Relaxed surfaces of YMnSi (Pnma)

Miller indices refer to the conventional cell with roughly a = 6.9 Å, b = 4.1 Å, c = 7.4 Å. A slab's termination, or an adsorbate's site, needn't be the most stable one. Unless it was free, the lattice is the bulk crystal's, which may come from another functional.

A (101) slab (8 Mn, 8 Si and 8 Y atoms), relaxed in RPBE:
24
Lattice="4.1376 0 0 0 10.5726 0 0 0 24.0107" pbc="T T F"
Y 1.034 4.916 7.827
Y 3.103 9.974 7.759
Si 1.034 7.82 7.87
Mn 3.103 2.649 8.617
Si 1.034 1.255 8.801
Mn 3.103 7.136 8.978
Mn 1.034 9.335 9.845
Si 3.103 4.723 9.915
Mn 1.034 3.292 10.385
Y 3.103 0.989 10.996
Y 1.034 6.485 11.12
Si 3.103 8.596 11.075
Si 1.034 1.975 12.937
Y 3.103 4.086 12.892
Y 1.034 9.581 13.016
Mn 3.103 7.279 13.627
Si 1.034 5.848 14.097
Mn 3.103 1.236 14.167
Mn 1.034 3.435 15.034
Si 3.103 9.316 15.211
Mn 1.034 7.921 15.395
Si 3.103 2.751 16.142
Y 3.103 5.655 16.184
Y 1.034 0.597 16.253

A (101) slab with C added as an adsorbate (1 C, 16 Mn, 16 Si and 16 Y atoms, net moment 0.6 μB), relaxed in RPBE with the first 28 atoms held:
49
Lattice="8.2752 0 0 0 10.5726 0 0 0 24.0107" pbc="T T F"
Y 3.103 9.974 6.509
Y 7.241 9.974 6.509
Y 1.034 4.916 6.577
Y 5.172 4.916 6.577
Si 1.034 7.82 6.62
Si 5.172 7.82 6.62
Mn 3.103 2.649 7.367
Mn 7.241 2.649 7.367
Si 1.034 1.255 7.551
Si 5.172 1.255 7.551
Mn 3.103 7.136 7.728
Mn 7.241 7.136 7.728
Mn 1.034 9.335 8.595
Mn 5.172 9.335 8.595
Si 3.103 4.723 8.665
Si 7.241 4.723 8.665
Mn 1.034 3.292 9.135
Mn 5.172 3.292 9.135
Y 3.103 0.989 9.746
Y 7.241 0.989 9.746
Si 3.103 8.596 9.825
Si 7.241 8.596 9.825
Y 1.034 6.485 9.87
Y 5.172 6.485 9.87
Y 3.103 4.086 11.642
Y 7.241 4.086 11.642
Si 1.034 1.975 11.687
Si 5.172 1.975 11.687
Y 0.994 9.567 11.753
Y 5.212 9.567 11.753
Mn 7.241 7.277 12.365
Mn 3.103 7.27 12.487
Si 1.037 5.868 12.843
Si 5.169 5.868 12.843
Mn 3.103 1.253 12.918
Mn 7.241 1.256 12.918
Mn 1.046 3.425 13.779
Mn 5.16 3.425 13.779
Si 3.103 9.537 13.757
Si 7.241 9.229 14.013
Mn 1.141 7.948 14.215
Mn 5.066 7.948 14.215
C 3.103 7.795 14.509
Si 3.103 2.663 14.913
Si 7.241 2.792 14.906
Y 7.241 5.704 14.906
Y 0.969 0.634 15.005
Y 5.237 0.634 15.005
Y 3.103 5.518 15

A (101) slab with C added as an adsorbate (1 C, 16 Mn, 16 Si and 16 Y atoms, net moment 1.5 μB), relaxed in RPBE with the first 28 atoms held:
49
Lattice="8.2752 0 0 0 10.5726 0 0 0 24.0107" pbc="T T F"
Y 3.103 9.974 6.509
Y 7.241 9.974 6.509
Y 1.034 4.916 6.577
Y 5.172 4.916 6.577
Si 1.034 7.82 6.62
Si 5.172 7.82 6.62
Mn 3.103 2.649 7.367
Mn 7.241 2.649 7.367
Si 1.034 1.255 7.551
Si 5.172 1.255 7.551
Mn 3.103 7.136 7.728
Mn 7.241 7.136 7.728
Mn 1.034 9.335 8.595
Mn 5.172 9.335 8.595
Si 3.103 4.723 8.665
Si 7.241 4.723 8.665
Mn 1.034 3.292 9.135
Mn 5.172 3.292 9.135
Y 3.103 0.989 9.746
Y 7.241 0.989 9.746
Si 3.103 8.596 9.825
Si 7.241 8.596 9.825
Y 1.034 6.485 9.87
Y 5.172 6.485 9.87
Y 3.103 4.086 11.642
Y 7.241 4.086 11.642
Si 1.034 1.975 11.687
Si 5.172 1.975 11.687
Y 1.034 9.575 11.751
Y 5.172 9.582 11.757
Mn 3.095 7.279 12.393
Mn 7.249 7.279 12.393
Si 1.034 5.912 12.813
Mn 3.098 1.221 12.913
Mn 7.246 1.22 12.913
Si 5.172 5.848 12.881
Mn 1.034 3.402 13.776
Mn 5.172 3.404 13.797
Si 3.079 9.283 13.926
Si 7.265 9.283 13.926
Mn 1.034 7.888 14.222
Mn 5.172 7.922 14.162
Si 3.095 2.718 14.9
Si 7.249 2.718 14.9
Y 1.034 0.536 15.013
Y 5.172 0.57 14.987
Y 3.011 5.667 15.031
Y 7.333 5.667 15.031
C 1.034 6.927 15.594

A (101) slab (16 Mn, 16 Si and 16 Y atoms), relaxed in RPBE with the first 28 atoms held:
48
Lattice="8.2752 0 0 0 10.5726 0 0 0 24.0107" pbc="T T F"
Y 3.103 9.974 6.509
Y 7.241 9.974 6.509
Y 1.034 4.916 6.577
Y 5.172 4.916 6.577
Si 1.034 7.82 6.62
Si 5.172 7.82 6.62
Mn 3.103 2.649 7.367
Mn 7.241 2.649 7.367
Si 1.034 1.255 7.551
Si 5.172 1.255 7.551
Mn 3.103 7.136 7.728
Mn 7.241 7.136 7.728
Mn 1.034 9.335 8.595
Mn 5.172 9.335 8.595
Si 3.103 4.723 8.665
Si 7.241 4.723 8.665
Mn 1.034 3.292 9.135
Mn 5.172 3.292 9.135
Y 3.103 0.989 9.746
Y 7.241 0.989 9.746
Si 3.103 8.596 9.825
Si 7.241 8.596 9.825
Y 1.034 6.485 9.87
Y 5.172 6.485 9.87
Y 3.103 4.086 11.642
Y 7.241 4.086 11.642
Si 1.034 1.975 11.687
Si 5.172 1.975 11.687
Y 1.034 9.582 11.765
Y 5.172 9.582 11.765
Mn 3.103 7.278 12.375
Mn 7.241 7.279 12.376
Si 1.034 5.848 12.847
Si 5.172 5.848 12.847
Mn 3.103 1.235 12.915
Mn 7.241 1.235 12.917
Mn 1.035 3.436 13.784
Mn 5.172 3.436 13.784
Si 3.103 9.316 13.958
Si 7.241 9.317 13.96
Mn 1.035 7.921 14.146
Mn 5.172 7.921 14.146
Si 3.103 2.749 14.891
Si 7.241 2.751 14.892
Y 3.103 5.654 14.935
Y 7.241 5.655 14.935
Y 1.036 0.599 15.002
Y 5.171 0.599 15.002

A (101) slab (8 Mn, 8 Si and 8 Y atoms), relaxed in r2SCAN:
24
Lattice="4.1233 0 0 0 10.6173 0 0 0 24.0774" pbc="T T F"
Y 3.092 10.055 7.741
Y 1.031 5.025 7.835
Si 1.031 7.913 7.821
Mn 3.092 2.699 8.565
Si 1.031 1.268 8.831
Mn 3.092 7.244 9.023
Si 3.092 4.787 9.941
Mn 1.031 9.379 9.877
Mn 1.031 3.323 10.434
Y 3.092 0.973 11.016
Y 1.031 6.537 11.182
Si 3.092 8.64 11.188
Si 1.031 1.975 12.891
Y 3.092 4.079 12.897
Y 1.031 9.642 13.063
Mn 3.092 7.292 13.644
Si 1.031 5.828 14.137
Mn 3.092 1.237 14.202
Mn 1.031 3.371 15.056
Si 3.092 9.348 15.248
Mn 1.031 7.916 15.514
Y 3.092 5.59 16.243
Y 1.031 0.561 16.337
Si 3.092 2.702 16.257

A (101) slab with H added as an adsorbate (1 H, 16 Mn, 16 Si and 16 Y atoms, net moment 0.6 μB), relaxed in r2SCAN with the first 24 atoms held:
49
Lattice="8.2466 0 0 0 10.6173 0 0 0 24.0774" pbc="T T F"
Y 3.092 10.055 6.491
Y 7.216 10.055 6.491
Y 1.031 5.025 6.585
Y 5.154 5.025 6.585
Si 1.031 7.913 6.571
Si 5.154 7.913 6.571
Mn 3.092 2.699 7.315
Mn 7.216 2.699 7.315
Si 1.031 1.268 7.581
Si 5.154 1.268 7.581
Mn 3.092 7.244 7.773
Mn 7.216 7.244 7.773
Mn 1.031 9.379 8.627
Mn 5.154 9.379 8.627
Si 3.092 4.787 8.691
Si 7.216 4.787 8.691
Mn 1.031 3.323 9.184
Mn 5.154 3.323 9.184
Y 3.092 0.973 9.766
Y 7.216 0.973 9.766
Y 1.031 6.537 9.932
Y 5.154 6.537 9.932
Si 3.092 8.64 9.937
Si 7.216 8.64 9.937
Si 1.031 1.973 11.639
Si 5.154 1.979 11.642
Y 3.093 4.091 11.646
Y 7.215 4.091 11.646
Y 5.154 9.652 11.819
Y 1.031 9.612 11.851
Mn 3.104 7.309 12.386
Mn 7.204 7.309 12.385
Si 5.154 5.838 12.907
Si 1.031 5.875 12.851
Mn 3.09 1.243 12.957
Mn 7.218 1.243 12.957
Mn 1.031 3.391 13.786
Mn 5.154 3.383 13.804
Si 3.095 9.35 14.015
Si 7.213 9.35 14.015
Mn 5.154 7.922 14.282
Mn 1.031 7.917 14.368
Si 3.091 2.737 14.999
Si 7.217 2.736 14.999
Y 3.039 5.636 15.002
Y 7.269 5.636 15.002
Y 1.031 0.591 15.081
Y 5.154 0.571 15.09
H 1.031 6.692 15.756

A (101) slab (16 Mn, 16 Si and 16 Y atoms), relaxed in r2SCAN with the first 24 atoms held:
48
Lattice="8.2466 0 0 0 10.6173 0 0 0 24.0774" pbc="T T F"
Y 3.092 10.055 6.491
Y 7.216 10.055 6.491
Y 1.031 5.025 6.585
Y 5.154 5.025 6.585
Si 1.031 7.913 6.571
Si 5.154 7.913 6.571
Mn 3.092 2.699 7.315
Mn 7.216 2.699 7.315
Si 1.031 1.268 7.581
Si 5.154 1.268 7.581
Mn 3.092 7.244 7.773
Mn 7.216 7.244 7.773
Mn 1.031 9.379 8.627
Mn 5.154 9.379 8.627
Si 3.092 4.787 8.691
Si 7.216 4.787 8.691
Mn 1.031 3.323 9.184
Mn 5.154 3.323 9.184
Y 3.092 0.973 9.766
Y 7.216 0.973 9.766
Y 1.031 6.537 9.932
Y 5.154 6.537 9.932
Si 3.092 8.64 9.937
Si 7.216 8.64 9.937
Si 1.031 1.978 11.638
Si 5.154 1.978 11.641
Y 3.093 4.082 11.646
Y 7.215 4.082 11.646
Y 1.031 9.644 11.81
Y 5.154 9.644 11.812
Mn 3.091 7.296 12.396
Mn 7.217 7.296 12.396
Mn 3.092 1.24 12.949
Mn 7.216 1.24 12.949
Si 1.031 5.831 12.887
Si 5.154 5.832 12.886
Mn 1.031 3.374 13.803
Mn 5.154 3.376 13.804
Si 3.092 9.352 13.996
Si 7.217 9.352 13.996
Mn 1.031 7.92 14.263
Mn 5.154 7.921 14.261
Si 3.091 2.703 15.007
Si 7.217 2.703 15.006
Y 3.092 5.591 14.992
Y 7.216 5.592 14.992
Y 1.031 0.562 15.084
Y 5.154 0.564 15.084

A (101) slab with O added as an adsorbate (16 Mn, 1 O, 16 Si and 16 Y atoms, net moment 0.9 μB), relaxed in RPBE with the first 28 atoms held:
49
Lattice="8.2752 0 0 0 10.5726 0 0 0 24.0107" pbc="T T F"
Y 3.103 9.974 6.509
Y 7.241 9.974 6.509
Y 1.034 4.916 6.577
Y 5.172 4.916 6.577
Si 1.034 7.82 6.62
Si 5.172 7.82 6.62
Mn 3.103 2.649 7.367
Mn 7.241 2.649 7.367
Si 1.034 1.255 7.551
Si 5.172 1.255 7.551
Mn 3.103 7.136 7.728
Mn 7.241 7.136 7.728
Mn 1.034 9.335 8.595
Mn 5.172 9.335 8.595
Si 3.103 4.723 8.665
Si 7.241 4.723 8.665
Mn 1.034 3.292 9.135
Mn 5.172 3.292 9.135
Y 3.103 0.989 9.746
Y 7.241 0.989 9.746
Si 3.103 8.596 9.825
Si 7.241 8.596 9.825
Y 1.034 6.485 9.87
Y 5.172 6.485 9.87
Y 3.103 4.086 11.642
Y 7.241 4.086 11.642
Si 1.034 1.975 11.687
Si 5.172 1.975 11.687
Y 1.034 9.551 11.797
Y 5.172 9.587 11.766
Mn 3.128 7.293 12.389
Mn 7.216 7.293 12.389
Si 1.034 5.915 12.753
Mn 3.099 1.235 12.921
Mn 7.245 1.236 12.922
Si 5.172 5.849 12.93
Mn 1.034 3.413 13.744
Mn 5.172 3.419 13.793
Si 3.111 9.341 13.954
Si 7.232 9.341 13.954
Mn 5.172 7.939 14.19
Mn 1.034 7.934 14.327
Si 3.092 2.752 14.898
Si 7.252 2.752 14.899
Y 1.034 0.618 15.022
Y 5.172 0.61 15.019
Y 2.872 5.684 15.092
Y 7.472 5.684 15.093
O 1.034 6.563 15.831

A (101) slab with CO added as an adsorbate (1 C, 16 Mn, 1 O, 16 Si and 16 Y atoms, net moment 1.2 μB), relaxed in RPBE with the first 28 atoms held:
50
Lattice="8.2752 0 0 0 10.5726 0 0 0 24.0107" pbc="T T F"
Y 3.103 9.974 6.509
Y 7.241 9.974 6.509
Y 1.034 4.916 6.577
Y 5.172 4.916 6.577
Si 1.034 7.82 6.62
Si 5.172 7.82 6.62
Mn 3.103 2.649 7.367
Mn 7.241 2.649 7.367
Si 1.034 1.255 7.551
Si 5.172 1.255 7.551
Mn 3.103 7.136 7.728
Mn 7.241 7.136 7.728
Mn 1.034 9.335 8.595
Mn 5.172 9.335 8.595
Si 3.103 4.723 8.665
Si 7.241 4.723 8.665
Mn 1.034 3.292 9.135
Mn 5.172 3.292 9.135
Y 3.103 0.989 9.746
Y 7.241 0.989 9.746
Si 3.103 8.596 9.825
Si 7.241 8.596 9.825
Y 1.034 6.485 9.87
Y 5.172 6.485 9.87
Y 3.103 4.086 11.642
Y 7.241 4.086 11.642
Si 1.034 1.975 11.687
Si 5.172 1.975 11.687
Y 1.034 9.575 11.76
Y 5.172 9.583 11.756
Mn 3.104 7.28 12.368
Mn 7.239 7.28 12.368
Si 1.034 5.913 12.838
Mn 3.098 1.224 12.912
Mn 7.246 1.225 12.914
Si 5.172 5.848 12.894
Mn 1.033 3.406 13.764
Mn 5.174 3.416 13.796
Si 3.084 9.289 13.916
Si 7.26 9.289 13.918
Mn 1.035 7.907 14.232
Mn 5.172 7.93 14.175
Si 3.093 2.736 14.884
Si 7.252 2.734 14.89
Y 1.036 0.539 15.007
Y 5.171 0.582 14.983
Y 2.993 5.687 15.032
Y 7.35 5.688 15.032
C 1.034 7.124 15.775
O 1.039 6.196 16.65

A (101) slab with N added as an adsorbate (16 Mn, 1 N, 16 Si and 16 Y atoms, net moment 0.6 μB), relaxed in RPBE with the first 28 atoms held:
49
Lattice="8.2752 0 0 0 10.5726 0 0 0 24.0107" pbc="T T F"
Y 3.103 9.974 6.509
Y 7.241 9.974 6.509
Y 1.034 4.916 6.577
Y 5.172 4.916 6.577
Si 1.034 7.82 6.62
Si 5.172 7.82 6.62
Mn 3.103 2.649 7.367
Mn 7.241 2.649 7.367
Si 1.034 1.255 7.551
Si 5.172 1.255 7.551
Mn 3.103 7.136 7.728
Mn 7.241 7.136 7.728
Mn 1.034 9.335 8.595
Mn 5.172 9.335 8.595
Si 3.103 4.723 8.665
Si 7.241 4.723 8.665
Mn 1.034 3.292 9.135
Mn 5.172 3.292 9.135
Y 3.103 0.989 9.746
Y 7.241 0.989 9.746
Si 3.103 8.596 9.825
Si 7.241 8.596 9.825
Y 1.034 6.485 9.87
Y 5.172 6.485 9.87
Y 3.103 4.086 11.642
Y 7.241 4.086 11.642
Si 1.034 1.975 11.687
Si 5.172 1.975 11.687
Y 1.034 9.565 11.772
Y 5.172 9.585 11.756
Mn 3.113 7.282 12.405
Mn 7.231 7.282 12.405
Si 1.034 5.9 12.76
Mn 3.099 1.228 12.92
Mn 7.245 1.228 12.92
Si 5.172 5.844 12.923
Mn 1.034 3.382 13.757
Mn 5.172 3.397 13.799
Si 3.098 9.329 13.934
Si 7.246 9.329 13.934
Mn 5.172 7.944 14.157
Mn 1.034 7.885 14.319
Si 3.092 2.721 14.907
Si 7.252 2.721 14.907
Y 1.034 0.572 15.026
Y 5.172 0.581 15.009
Y 2.919 5.673 15.105
Y 7.425 5.673 15.105
N 1.034 6.648 15.665

A (101) slab with S added as an adsorbate (16 Mn, 1 S, 16 Si and 16 Y atoms, net moment 0.7 μB), relaxed in r2SCAN with the first 24 atoms held:
49
Lattice="8.2466 0 0 0 10.6173 0 0 0 24.0774" pbc="T T F"
Y 3.092 10.055 6.491
Y 7.216 10.055 6.491
Y 1.031 5.025 6.585
Y 5.154 5.025 6.585
Si 1.031 7.913 6.571
Si 5.154 7.913 6.571
Mn 3.092 2.699 7.315
Mn 7.216 2.699 7.315
Si 1.031 1.268 7.581
Si 5.154 1.268 7.581
Mn 3.092 7.244 7.773
Mn 7.216 7.244 7.773
Mn 1.031 9.379 8.627
Mn 5.154 9.379 8.627
Si 3.092 4.787 8.691
Si 7.216 4.787 8.691
Mn 1.031 3.323 9.184
Mn 5.154 3.323 9.184
Y 3.092 0.973 9.766
Y 7.216 0.973 9.766
Y 1.031 6.537 9.932
Y 5.154 6.537 9.932
Si 3.092 8.64 9.937
Si 7.216 8.64 9.937
Si 1.031 1.978 11.623
Si 5.154 1.987 11.64
Y 3.098 4.097 11.652
Y 7.21 4.097 11.652
Y 5.154 9.66 11.802
Y 1.031 9.61 11.85
Mn 3.113 7.316 12.413
Mn 7.196 7.316 12.413
Mn 3.086 1.243 12.946
Mn 7.222 1.243 12.946
Si 5.154 5.845 12.933
Si 1.031 5.9 12.875
Mn 1.031 3.368 13.779
Mn 5.154 3.373 13.809
Si 3.106 9.393 13.984
Si 7.202 9.393 13.984
Mn 5.154 7.948 14.288
Mn 1.031 7.961 14.433
Si 3.086 2.707 14.988
Si 7.222 2.707 14.988
Y 1.031 0.575 15.11
Y 5.154 0.574 15.098
Y 3.017 5.604 15.12
Y 7.291 5.604 15.12
S 1.031 6.734 16.473

A (101) slab with N added as an adsorbate (16 Mn, 1 N, 16 Si and 16 Y atoms, net moment 1.5 μB), relaxed in r2SCAN with the first 24 atoms held:
49
Lattice="8.2466 0 0 0 10.6173 0 0 0 24.0774" pbc="T T F"
Y 3.092 10.055 6.491
Y 7.216 10.055 6.491
Y 1.031 5.025 6.585
Y 5.154 5.025 6.585
Si 1.031 7.913 6.571
Si 5.154 7.913 6.571
Mn 3.092 2.699 7.315
Mn 7.216 2.699 7.315
Si 1.031 1.268 7.581
Si 5.154 1.268 7.581
Mn 3.092 7.244 7.773
Mn 7.216 7.244 7.773
Mn 1.031 9.379 8.627
Mn 5.154 9.379 8.627
Si 3.092 4.787 8.691
Si 7.216 4.787 8.691
Mn 1.031 3.323 9.184
Mn 5.154 3.323 9.184
Y 3.092 0.973 9.766
Y 7.216 0.973 9.766
Y 1.031 6.537 9.932
Y 5.154 6.537 9.932
Si 3.092 8.64 9.937
Si 7.216 8.64 9.937
Si 1.031 1.985 11.608
Si 5.154 1.983 11.655
Y 3.122 4.111 11.663
Y 7.186 4.111 11.663
Y 1.031 9.614 11.845
Y 5.154 9.65 11.814
Mn 3.109 7.317 12.417
Mn 7.199 7.317 12.417
Si 1.031 5.885 12.769
Mn 3.076 1.247 12.955
Mn 7.232 1.247 12.955
Si 5.154 5.876 13.001
Mn 1.031 3.329 13.752
Mn 5.154 3.375 13.84
Si 3.098 9.398 13.981
Si 7.21 9.398 13.981
Mn 1.031 7.938 14.449
Mn 5.154 7.979 14.371
Si 3.073 2.705 15.006
Si 7.235 2.705 15.006
Y 1.031 0.573 15.126
Y 5.154 0.589 15.099
Y 2.862 5.644 15.169
Y 7.446 5.644 15.169
N 1.031 6.552 15.767

A (101) slab (16 Mn, 16 Si and 16 Y atoms, net moment 1 μB), relaxed in r2SCAN with the first 24 atoms held:
48
Lattice="8.2466 0 0 0 10.6173 0 0 0 24.0774" pbc="T T F"
Y 3.092 10.055 6.491
Y 7.216 10.055 6.491
Y 1.031 5.025 6.585
Y 5.154 5.025 6.585
Si 1.031 7.913 6.571
Si 5.154 7.913 6.571
Mn 3.092 2.699 7.315
Mn 7.216 2.699 7.315
Si 1.031 1.268 7.581
Si 5.154 1.268 7.581
Mn 3.092 7.244 7.773
Mn 7.216 7.244 7.773
Mn 1.031 9.379 8.627
Mn 5.154 9.379 8.627
Si 3.092 4.787 8.691
Si 7.216 4.787 8.691
Mn 1.031 3.323 9.184
Mn 5.154 3.323 9.184
Y 3.092 0.973 9.766
Y 7.216 0.973 9.766
Y 1.031 6.537 9.932
Y 5.154 6.537 9.932
Si 3.092 8.64 9.937
Si 7.216 8.64 9.937
Si 1.031 1.992 11.624
Si 5.154 1.971 11.652
Y 3.115 4.094 11.653
Y 7.193 4.094 11.653
Y 5.154 9.619 11.836
Y 1.031 9.656 11.804
Mn 3.084 7.305 12.377
Mn 7.225 7.305 12.377
Si 1.031 5.831 12.866
Si 5.154 5.888 12.933
Mn 3.085 1.239 12.954
Mn 7.223 1.239 12.954
Mn 1.031 3.364 13.779
Mn 5.154 3.396 13.823
Si 3.087 9.358 13.987
Si 7.221 9.358 13.987
Mn 1.031 7.925 14.239
Mn 5.154 7.947 14.42
Si 3.083 2.711 15.002
Si 7.225 2.711 15.002
Y 3.035 5.599 14.981
Y 7.274 5.599 14.981
Y 1.031 0.555 15.096
Y 5.154 0.575 15.078
